Relaxed point defects in Ru4SeS7 (R3)

Each is one defect in a periodic cell, named by the atoms that it adds and removes. Nearby atoms may have rearranged, and its site needn't be the most stable one. Unless it was free, the lattice is the bulk crystal's, which may come from another functional.

S in place of one Ru atom (Ru15S29Se4, charge +4, atomic moments summing to 1.8 μB), loosely relaxed in r2SCAN:
48
Lattice="0 0 9.7717 0 9.3007 3.2572 -8.0546 -4.6503 3.2572" pbc="T T T"
Ru -0.004 0.004 0.004
S -0.01 4.834 2.746
Ru -2.049 -1.16 3.24
Ru -6.006 -1.205 3.258
Ru -4.015 2.322 3.263
Ru -1.976 5.782 3.253
S -6.853 -3.026 4.36
S -3.142 0.513 4.51
S -2.884 4.007 4.515
S -4.92 -0.539 5.253
S -0.892 6.451 5.258
S -1.164 3.005 5.405
S -4.011 6.952 6.032
S -8.034 -2.329 6.519
Ru -4.037 -2.328 6.515
Ru -6.083 1.12 6.502
Ru -1.971 1.151 6.486
Ru -4.016 4.689 6.501
Se -4.035 2.339 7.002
S -2.896 -0.635 7.765
S -7.166 2.831 7.762
S -2.024 4.804 7.788
S -5.909 -2.223 7.866
S -6.041 -0.137 8.5
S -0.898 1.798 8.507
S -5.136 5.288 8.496
S -2.015 6.864 8.504
S -8.049 -4.635 9.297
S -4.038 2.296 9.262
Ru -5.998 3.477 9.743
Ru -8.044 -0.012 9.768
Ru -4.031 0.037 9.758
Ru -2.058 3.467 9.76
Se -4.02 -2.309 10.286
Se -8.041 4.514 10.285
Se -0.003 4.628 10.256
S -7.16 -1.822 11.03
S -2.033 0.144 11.031
S -6.906 1.674 11.032
S -3.142 5.16 11.026
S -2.151 2.206 11.671
S -5.146 0.639 11.769
S -4.912 4.114 11.764
S -1.134 7.639 11.751
Ru -8.053 2.366 13.006
Ru -6.072 5.785 13.015
S -6.047 2.451 14.284
S -6.035 4.506 15.004

S in place of one Ru atom (Ru15S29Se4, charge -2), loosely relaxed in r2SCAN:
48
Lattice="0 0 9.7717 0 9.3007 3.2572 -8.0546 -4.6503 3.2572" pbc="T T T"
S -0.02 4.658 2.759
Ru -2.087 -1.192 3.243
Ru -5.964 -1.128 3.224
Se -0.002 -0.002 3.637
S -3.111 0.531 4.49
S -2.902 4 4.485
S -6.852 -2.738 4.552
S -4.908 -0.514 5.23
S -1.115 2.94 5.259
S -1.038 6.334 5.3
S -0.005 -0.002 5.99
S -4.033 6.969 6.009
Ru -8.048 -2.254 6.495
Ru -4.033 -2.309 6.486
Ru -6.079 1.142 6.484
Ru -1.98 1.145 6.473
Ru -0.025 4.609 6.522
Ru -4.006 4.694 6.475
Se -4.014 2.329 6.977
S -7.781 4.318 7.184
S -6.063 -2.198 7.741
S -2.892 -0.667 7.738
S -7.002 2.733 7.84
S -2.033 4.756 7.78
S -6.065 -0.118 8.475
S -0.924 1.797 8.506
S -5.136 5.325 8.48
S -2.019 6.866 8.487
S -4.021 2.321 9.267
Ru -4.075 0.062 9.736
Ru -2.049 3.469 9.734
Ru -0.027 7.028 9.718
Ru -5.987 3.434 9.772
Se -4.049 -2.314 10.224
S -7.162 -1.816 11.023
S -6.941 1.704 10.999
S -3.136 5.162 10.999
S -2.21 0.106 11.075
S -5.155 0.657 11.737
S -2.034 2.193 11.72
S -4.927 4.131 11.75
S -1.198 7.56 11.698
Ru -4.03 2.336 13.009
Ru -6.058 5.797 12.957
Ru -2.03 5.762 12.979
Se -8.053 0.033 13.493
S -6.046 2.51 14.276
S -5.917 4.559 14.906

S in place of one Ru atom (Ru15S29Se4, charge -4), loosely relaxed in r2SCAN:
48
Lattice="0 0 9.7717 0 9.3007 3.2572 -8.0546 -4.6503 3.2572" pbc="T T T"
S -0.823 2.303 3.101
Ru -5.982 -1.216 3.258
Ru -1.974 5.824 3.256
S -6.854 -3.028 4.472
S -3.018 0.582 4.463
S -6.06 2.427 4.539
S -2.918 4.044 4.508
S -4.961 -0.557 5.276
S -0.939 6.417 5.285
S -1.056 2.996 5.495
S -8.022 0.137 6.118
S -4.007 6.974 6.051
Ru -4.021 -2.32 6.534
Ru -1.964 1.148 6.534
Ru -6.063 1.196 6.497
Ru -8.022 4.635 6.5
Ru -3.991 4.696 6.514
Ru -2.025 8.112 6.506
Ru -0.003 4.692 6.581
Se -3.993 2.334 6.975
S -2.947 -0.626 7.748
S -6.057 -2.239 7.787
S -7.092 2.868 7.761
S -2.012 4.76 7.775
S -6.05 -0.12 8.51
S -5.1 5.261 8.495
S -2.015 6.919 8.527
S -0.93 1.757 8.551
S -4.014 2.291 9.279
Ru -4.048 0.013 9.735
Ru -2.066 3.478 9.741
Ru -6.083 -3.505 9.781
Ru -5.975 3.427 9.753
Se -4.049 -2.335 10.235
Se -7.982 4.579 10.247
S -7.108 -1.789 11.047
S -2.043 -0.024 10.97
S -6.947 1.71 11.031
S -3.075 5.21 11.011
S -2.265 2.252 11.648
S -5.117 0.607 11.791
S -5.016 4.095 11.792
S -1.079 7.592 11.783
S -8.043 4.62 12.567
Ru -8.048 2.35 13.048
Ru -4.099 2.332 13.005
Se -8.053 -0.031 13.56
S -6.035 4.555 15.024

S in place of one Ru atom (Ru15S29Se4, charge +3, atomic moments summing to 0.9 μB), loosely relaxed in r2SCAN:
48
Lattice="0 0 9.7717 0 9.3007 3.2572 -8.0546 -4.6503 3.2572" pbc="T T T"
S -0.006 4.826 2.738
Ru -5.996 -1.203 3.248
Ru -2.049 -1.16 3.242
Ru -1.972 5.775 3.25
Ru -4.026 2.32 3.258
S -6.865 -3.021 4.38
S -3.142 0.519 4.51
S -2.88 4.002 4.518
S -4.918 -0.546 5.25
S -0.893 6.449 5.259
S -1.154 3.004 5.386
S -4.011 6.951 6.028
S -8.037 -2.32 6.521
Ru -6.081 1.116 6.501
Ru -1.98 1.154 6.494
Ru -4.018 4.688 6.501
Se -4.035 2.338 7.005
S -2.896 -0.639 7.764
S -7.163 2.83 7.761
S -2.024 4.797 7.788
S -5.926 -2.216 7.856
S -6.045 -0.139 8.502
S -0.902 1.795 8.506
S -5.143 5.293 8.493
S -2.015 6.863 8.503
S -8.052 -4.637 9.305
S -4.037 2.301 9.265
Ru -6.002 3.482 9.746
Ru -8.047 -0.006 9.782
Ru -4.03 0.038 9.758
Ru -2.059 3.464 9.758
Ru -4.027 6.973 9.776
Se -0.001 4.627 10.246
Se -4.02 -2.313 10.282
Se -8.045 4.519 10.292
S -7.157 -1.821 11.031
S -2.027 0.147 11.03
S -6.909 1.679 11.033
S -3.14 5.159 11.021
S -2.133 2.204 11.684
S -5.144 0.642 11.768
S -4.914 4.115 11.769
S -1.133 7.633 11.752
Ru -8.053 2.366 13.007
Ru -6.071 5.788 13.014
Ru -0.001 9.297 13.024
S -6.047 2.451 14.287
S -6.039 4.511 15.002

S in place of one Ru atom (Ru15S29Se4, charge +5, atomic moments summing to 0.9 μB), loosely relaxed in r2SCAN:
48
Lattice="0 0 9.7717 0 9.3007 3.2572 -8.0546 -4.6503 3.2572" pbc="T T T"
S -0.001 4.92 2.728
Ru -2.053 -1.152 3.243
Ru -6.002 -1.201 3.26
Ru -4.009 2.321 3.259
Ru -1.96 5.763 3.255
S -6.856 -3.03 4.372
S -3.149 0.52 4.515
S -2.891 3.996 4.525
S -4.912 -0.544 5.247
S -0.89 6.449 5.268
S -1.158 3.001 5.393
S -0.004 0.031 6.04
S -4.01 6.941 6.03
S -8.03 -2.342 6.521
Ru -4.04 -2.329 6.51
Ru -6.091 1.112 6.502
Ru -1.974 1.143 6.487
Ru -4.016 4.689 6.5
Se -4.034 2.35 7.008
S -2.904 -0.639 7.765
S -7.171 2.837 7.761
S -2.02 4.804 7.79
S -5.908 -2.221 7.861
S -6.043 -0.143 8.509
S -0.899 1.803 8.506
S -5.137 5.292 8.493
S -2.017 6.861 8.509
S -4.04 2.295 9.265
Ru -6.005 3.48 9.743
Ru -8.043 -0.017 9.767
Ru -4.033 0.037 9.758
Ru -0.005 0.005 9.768
Ru -2.054 3.473 9.769
Se -4.018 -2.309 10.286
Se -8.048 4.47 10.298
S -7.159 -1.824 11.034
S -2.031 0.144 11.025
S -6.906 1.665 11.034
S -3.148 5.161 11.026
S -2.147 2.2 11.673
S -1.139 7.651 11.744
S -5.145 0.639 11.77
S -4.909 4.114 11.763
Ru -8.053 2.374 13.001
Ru -6.081 5.781 13.007
Se -8.048 -0.032 13.513
S -6.039 2.456 14.274
S -6.035 4.503 15.002

S in place of one Ru atom (Ru15S29Se4, charge -1, atomic moments summing to 0.8 μB), loosely relaxed in r2SCAN:
48
Lattice="0 0 9.7717 0 9.3007 3.2572 -8.0546 -4.6503 3.2572" pbc="T T T"
S -0.013 4.651 2.759
Ru -5.984 -1.153 3.237
Ru -2.086 -1.186 3.244
Se -0.011 0.001 3.675
S -3.116 0.529 4.494
S -2.9 3.993 4.493
S -6.836 -2.789 4.577
S -4.904 -0.513 5.237
S -1.115 2.944 5.257
S -1.033 6.363 5.288
S -4.035 6.968 6.012
Ru -8.051 -2.265 6.486
Ru -4.028 -2.313 6.502
Ru -6.077 1.142 6.49
Ru -1.975 1.138 6.484
Ru -0.027 4.631 6.514
Ru -3.998 4.693 6.481
Se -4.011 2.329 6.983
S -7.812 4.323 7.04
S -6.065 -2.195 7.744
S -2.888 -0.652 7.764
S -7.007 2.764 7.808
S -2.03 4.77 7.786
S -6.074 -0.117 8.471
S -0.901 1.825 8.499
S -5.123 5.32 8.49
S -2.018 6.868 8.494
S -4.025 2.326 9.262
S -0.001 9.297 9.26
Ru -4.092 0.062 9.74
Ru -2.048 3.47 9.734
Ru -0.018 7.03 9.732
Ru -5.987 3.469 9.752
Se -4.05 -2.313 10.23
Se 0 4.675 10.246
S -7.171 -1.82 11.011
S -6.946 1.709 10.999
S -3.142 5.155 11.003
S -2.232 0.115 11.08
S -5.17 0.66 11.743
S -2.036 2.181 11.717
S -4.929 4.123 11.745
S -1.192 7.514 11.709
Ru -6.057 5.793 12.949
Ru -4.032 2.331 13.01
Ru -2.019 5.759 12.997
S -6.04 2.507 14.279
S -5.884 4.558 14.886

One Ru vacancy (Ru35S63Se9, charge -2), relaxed in r2SCAN:
107
Lattice="4.0273 -6.9755 -9.7717 4.0273 6.9755 -9.7717 8.0546 0 9.7717" pbc="T T T"
Se 8.067 0.097 -15.824
S 6.048 -2.43 -14.296
S 11.167 -0.514 -14.289
S 6.928 2.987 -14.266
S 8.057 0.014 -13.568
Ru 8.056 -2.284 -13.045
Ru 6.058 1.15 -13.03
Ru 10.044 1.156 -13.029
S 4.939 -4.139 -11.769
S 10.052 -2.194 -11.777
S 5.149 -0.637 -11.766
S 13.194 -0.634 -11.771
S 8.95 2.835 -11.775
S 6.03 4.786 -11.771
S 6.95 -1.684 -11.036
S 10.054 -0.113 -11.04
S 7.138 1.798 -11.037
Ru 6.097 -3.522 -9.79
Ru 8.048 0.001 -9.773
Ru 12.064 0.037 -9.793
Ru 6 3.472 -9.779
Se 12.081 -2.321 -9.28
Se 8.056 4.65 -9.281
Se 4.028 -2.349 -9.225
S 5.18 -5.32 -8.543
S 8.954 -1.818 -8.517
S 6.023 0.125 -8.514
S 14.079 0.173 -8.512
S 9.17 1.688 -8.519
S 4.93 5.165 -8.509
S 7.143 -2.857 -7.773
S 10.972 0.642 -7.78
S 6.039 2.214 -7.778
S 4.017 -2.35 -6.984
S 12.091 -2.316 -6.999
S 8.048 4.657 -7.002
Ru 8.076 -4.634 -6.502
Ru 6.002 -1.173 -6.542
Ru 10.106 -1.185 -6.525
Ru 14.072 -1.179 -6.511
Ru 4.028 2.329 -6.513
Ru 12.064 2.307 -6.523
Ru 8.056 2.369 -6.524
Ru 6.061 5.791 -6.515
Se 8.054 -0.007 -6.026
S 9.182 -2.961 -5.256
S 4.937 0.503 -5.263
S 12.993 0.515 -5.262
S 10.059 2.453 -5.254
S 5.146 4.027 -5.264
S 6.058 -4.509 -5.234
S 10.984 -4.006 -4.516
S 6.041 -2.488 -4.53
S 3.121 -0.527 -4.525
S 11.182 -0.523 -4.519
S 6.947 2.969 -4.524
S 10.066 4.54 -4.52
S 8.059 -0.004 -3.746
Ru 10.107 -5.834 -3.265
Ru 8.073 -2.28 -3.259
Ru 1.978 1.144 -3.274
Ru 6.082 1.137 -3.273
Ru 10.029 1.149 -3.267
Ru 8.051 4.654 -3.257
Ru 12.07 4.698 -3.259
Ru 4.009 -2.322 -3.241
Ru 12.091 -2.324 -3.25
Se 8.056 -4.649 -2.762
Se 4.033 2.325 -2.775
Se 12.079 2.329 -2.761
S 10.07 -2.197 -1.997
S 5.158 -0.64 -2.008
S 8.957 2.836 -2
S 11.182 -5.178 -1.261
S 6.96 -1.686 -1.265
S 2.013 -0.122 -1.27
S 10.073 -0.116 -1.261
S 7.149 1.798 -1.265
S 10.97 5.295 -1.26
S 8.052 -4.651 -0.497
S 4.033 2.321 -0.496
S 12.078 2.323 -0.481
Ru 6.072 -3.511 -0.014
Ru 10.018 -3.518 -0.02
Ru 0.02 -0.006 -0.014
Ru 4.044 0.035 -0.023
Ru 8.059 -0.003 0.004
Ru 12.079 0.04 -0.004
Ru 6.006 3.466 -0.015
Ru 10.1 3.469 -0.007
S 8.962 -1.826 1.255
S 6.031 0.125 1.252
S 9.177 1.691 1.259
S 10.037 -4.784 1.964
S 7.146 -2.856 1.998
S 10.976 0.64 1.998
S 2.893 0.658 1.972
S 6.04 2.212 1.988
S 11.173 4.138 1.998
Ru 6.001 -1.181 3.245
Ru 10.111 -1.172 3.237
Ru 8.056 2.369 3.246
Se 8.055 -0.004 3.747
S 9.217 -2.982 4.53
S 4.931 0.514 4.509
S 10.059 2.456 4.512
S 8.053 0 6.026
